Relaxed structures from a DFT study of Ge on Ni's site at the 1/2⟨110⟩ edge dislocation in Ni (Fm-3m)

They can include metastable forms and reference structures, such as a clean host or a free molecule. Learned potentials proposed many of the starting structures, and made any amorphous part.

The defect in the perfect supercell (GeNi287, net moment 182.3 μB), relaxed in RPBE with the first 48 atoms held:
288
Lattice="20.1097 0 0 10.0548 18.4719 0 0 0 8.7077" pbc="T T T"
Ni 5.027 6.157 0
Ni 7.541 6.157 0
Ni 10.055 6.157 0
Ni 12.569 6.157 0
Ni 8.798 2.052 0.726
Ni 16.339 8.21 0.726
Ni 18.853 8.21 0.726
Ni 21.367 8.21 0.726
Ni 18.853 14.367 0.726
Ni 7.541 4.105 1.451
Ni 10.055 4.105 1.451
Ni 17.596 10.262 1.451
Ni 20.11 10.262 1.451
Ni 8.798 0 2.177
Ni 6.284 6.157 2.177
Ni 8.798 6.157 2.177
Ni 11.312 6.157 2.177
Ni 18.853 12.315 2.177
Ni 15.082 8.21 2.903
Ni 17.596 8.21 2.903
Ni 20.11 8.21 2.903
Ni 22.623 8.21 2.903
Ni 8.798 4.105 3.628
Ni 18.853 10.262 3.628
Ni 5.027 6.157 4.354
Ni 7.541 6.157 4.354
Ni 10.055 6.157 4.354
Ni 12.569 6.157 4.354
Ni 8.798 2.052 5.08
Ni 16.339 8.21 5.08
Ni 18.853 8.21 5.08
Ni 21.367 8.21 5.08
Ni 18.853 14.367 5.08
Ni 7.541 4.105 5.805
Ni 10.055 4.105 5.805
Ni 17.596 10.262 5.805
Ni 20.11 10.262 5.805
Ni 8.798 0 6.531
Ni 6.284 6.157 6.531
Ni 8.798 6.157 6.531
Ni 11.312 6.157 6.531
Ni 18.853 12.315 6.531
Ni 15.082 8.21 7.257
Ni 17.596 8.21 7.257
Ni 20.11 8.21 7.257
Ni 22.623 8.21 7.257
Ni 8.798 4.105 7.982
Ni 18.853 10.262 7.982
Ni 0.009 0.015 0.004
Ni 2.518 0.002 0.002
Ni 5.03 0.001 0.001
Ni 7.542 0 0
Ni 10.054 0 0
Ni 12.565 0.001 0.001
Ni 15.077 0.002 0.001
Ni 17.586 0.015 0.004
Ni 15.082 6.159 0
Ni 17.596 6.159 0
Ni 20.11 6.159 0
Ni 22.624 6.158 0
Ni 7.541 12.309 0.001
Ni 10.055 12.309 0.002
Ni 15.083 12.314 0
Ni 17.596 12.314 0
Ni 20.11 12.315 0
Ni 22.623 12.314 0
Ni 1.262 2.06 0.727
Ni 3.773 2.054 0.727
Ni 6.285 2.053 0.727
Ni 11.311 2.053 0.726
Ni 13.823 2.054 0.727
Ni 16.334 2.06 0.727
Ni 18.853 2.059 0.724
Ni 6.284 8.209 0.726
Ni 8.798 8.208 0.726
Ni 11.312 8.209 0.726
Ni 13.825 8.21 0.726
Ni 23.88 8.21 0.726
Ni 8.797 14.353 0.736
Ni 11.319 14.362 0.73
Ni 13.828 14.367 0.725
Ni 16.34 14.367 0.726
Ni 21.366 14.367 0.725
Ni 23.878 14.368 0.724
Ni 26.387 14.362 0.73
Ni 2.515 4.106 1.451
Ni 5.028 4.105 1.452
Ni 12.568 4.106 1.452
Ni 15.082 4.106 1.451
Ni 17.596 4.109 1.45
Ni 20.11 4.109 1.45
Ni 7.541 10.259 1.452
Ni 10.055 10.259 1.453
Ni 12.569 10.262 1.452
Ni 15.082 10.262 1.451
Ni 22.623 10.262 1.451
Ni 25.137 10.262 1.452
Ni 10.063 16.42 1.463
Ni 12.574 16.421 1.453
Ni 15.086 16.42 1.452
Ni 17.597 16.419 1.452
Ni 20.108 16.42 1.451
Ni 22.62 16.42 1.452
Ni 25.132 16.421 1.453
Ni 27.642 16.42 1.463
Ni 1.261 0.003 2.177
Ni 3.773 0.001 2.178
Ni 6.285 0 2.178
Ni 11.31 0.001 2.177
Ni 13.823 0.001 2.177
Ni 16.334 0.003 2.177
Ni 18.852 0.006 2.182
Ni 3.77 6.157 2.177
Ni 13.826 6.157 2.177
Ni 16.339 6.159 2.177
Ni 18.853 6.158 2.177
Ni 21.367 6.159 2.177
Ni 8.798 12.308 2.183
Ni 11.311 12.313 2.178
Ni 13.826 12.314 2.176
Ni 16.34 12.314 2.177
Ni 21.366 12.315 2.176
Ni 23.88 12.315 2.176
Ni 26.395 12.313 2.178
Ni 2.516 2.054 2.904
Ni 5.028 2.053 2.904
Ni 7.541 2.053 2.903
Ni 10.054 2.053 2.903
Ni 12.567 2.053 2.903
Ni 15.08 2.054 2.904
Ni 17.594 2.055 2.899
Ni 20.111 2.055 2.899
Ni 5.027 8.21 2.903
Ni 7.541 8.208 2.903
Ni 10.055 8.208 2.903
Ni 12.568 8.209 2.903
Ni 10.056 14.367 2.907
Ni 12.571 14.367 2.903
Ni 15.084 14.367 2.902
Ni 17.596 14.367 2.903
Ni 20.109 14.367 2.902
Ni 22.622 14.367 2.902
Ni 25.135 14.367 2.902
Ni 27.649 14.367 2.907
Ni 3.771 4.105 3.629
Ni 6.285 4.105 3.628
Ni 11.311 4.105 3.629
Ni 13.825 4.106 3.629
Ni 16.339 4.106 3.627
Ni 18.853 4.106 3.627
Ni 21.367 4.106 3.628
Ni 6.284 10.261 3.629
Ni 8.798 10.261 3.629
Ni 11.312 10.261 3.629
Ni 13.826 10.261 3.628
Ni 16.34 10.262 3.628
Ni 21.366 10.262 3.628
Ni 23.879 10.262 3.628
Ni 11.321 16.42 3.628
Ni 13.83 16.419 3.628
Ni 16.341 16.419 3.628
Ni 18.853 16.419 3.628
Ni 21.365 16.42 3.628
Ni 23.875 16.419 3.628
Ni 26.384 16.42 3.628
Ni 28.908 16.42 3.628
Ni 0.001 0.001 4.349
Ni 17.594 0.001 4.349
Ni 2.516 0 4.354
Ni 5.029 0 4.355
Ni 7.542 0 4.354
Ni 10.054 0 4.354
Ni 12.567 0.001 4.354
Ni 15.079 0 4.354
Ni 15.082 6.158 4.354
Ni 17.596 6.159 4.353
Ni 20.11 6.159 4.354
Ni 22.623 6.157 4.354
Ni 7.539 12.312 4.358
Ni 10.056 12.312 4.357
Ni 12.571 12.313 4.353
Ni 15.083 12.314 4.353
Ni 17.597 12.314 4.354
Ni 20.11 12.314 4.354
Ni 22.622 12.314 4.353
Ni 25.135 12.313 4.353
Ni 1.256 2.054 5.078
Ni 3.771 2.052 5.08
Ni 6.285 2.053 5.08
Ni 11.311 2.053 5.08
Ni 13.825 2.053 5.08
Ni 16.34 2.054 5.078
Ni 18.853 2.059 5.073
Ni 6.284 8.208 5.08
Ni 8.798 8.209 5.08
Ni 11.312 8.208 5.08
Ni 13.825 8.21 5.08
Ni 23.88 8.21 5.08
Ni 8.798 14.361 5.075
Ni 11.316 14.364 5.08
Ni 13.828 14.366 5.079
Ni 16.341 14.367 5.08
Ni 21.365 14.367 5.079
Ni 23.878 14.366 5.079
Ni 26.389 14.364 5.08
Ni 2.514 4.105 5.805
Ni 5.027 4.105 5.806
Ni 12.569 4.105 5.805
Ni 15.082 4.106 5.805
Ni 17.596 4.108 5.804
Ni 20.11 4.108 5.804
Ni 7.541 10.258 5.806
Ni 10.055 10.258 5.806
Ni 12.569 10.261 5.805
Ni 15.083 10.261 5.805
Ni 22.622 10.262 5.805
Ni 25.136 10.261 5.805
Ni 10.064 16.419 5.793
Ni 12.574 16.418 5.804
Ni 15.086 16.419 5.805
Ni 17.597 16.419 5.805
Ni 20.108 16.42 5.805
Ni 22.619 16.419 5.804
Ni 25.131 16.418 5.803
Ni 27.641 16.419 5.793
Ni 1.263 0.005 6.527
Ni 3.773 -0.001 6.532
Ni 6.285 0 6.532
Ni 11.311 0 6.531
Ni 13.823 0 6.532
Ni 16.332 0.005 6.527
Ni 18.852 0.015 6.52
Ni 3.77 6.157 6.531
Ni 13.826 6.157 6.531
Ni 16.339 6.158 6.53
Ni 18.853 6.159 6.53
Ni 21.367 6.158 6.531
Ni 8.798 12.309 6.533
Ni 11.316 12.307 6.529
Ni 13.828 12.313 6.53
Ni 16.34 12.314 6.531
Ni 21.366 12.314 6.53
Ni 23.877 12.313 6.53
Ni 26.389 12.307 6.529
Ni 2.514 2.054 7.257
Ni 5.028 2.053 7.257
Ni 7.541 2.053 7.257
Ni 10.054 2.053 7.257
Ni 12.568 2.053 7.257
Ni 15.082 2.054 7.258
Ni 17.596 2.058 7.255
Ni 20.11 2.058 7.255
Ni 5.027 8.209 7.257
Ni 7.541 8.208 7.257
Ni 10.055 8.208 7.257
Ni 12.569 8.209 7.257
Ni 10.064 14.352 7.253
Ni 12.573 14.365 7.255
Ni 15.085 14.366 7.256
Ni 17.597 14.367 7.257
Ni 20.109 14.367 7.256
Ni 22.62 14.366 7.255
Ni 25.132 14.365 7.255
Ni 27.642 14.353 7.253
Ni 3.771 4.105 7.982
Ni 6.284 4.105 7.982
Ni 11.312 4.105 7.982
Ni 13.825 4.105 7.982
Ni 16.339 4.108 7.981
Ni 18.853 4.108 7.981
Ni 21.367 4.108 7.981
Ni 6.284 10.259 7.983
Ni 8.798 10.259 7.983
Ni 11.312 10.259 7.983
Ni 13.825 10.262 7.982
Ni 16.339 10.262 7.982
Ni 21.366 10.262 7.982
Ni 23.88 10.262 7.982
Ni 11.33 16.419 7.982
Ni 13.834 16.419 7.982
Ni 16.34 16.419 7.982
Ni 18.853 16.419 7.982
Ni 21.365 16.419 7.982
Ni 23.871 16.42 7.982
Ni 26.375 16.42 7.982
Ge 28.907 16.42 7.982
Ni 12.569 12.313 8.707
Ni 25.137 12.313 8.707
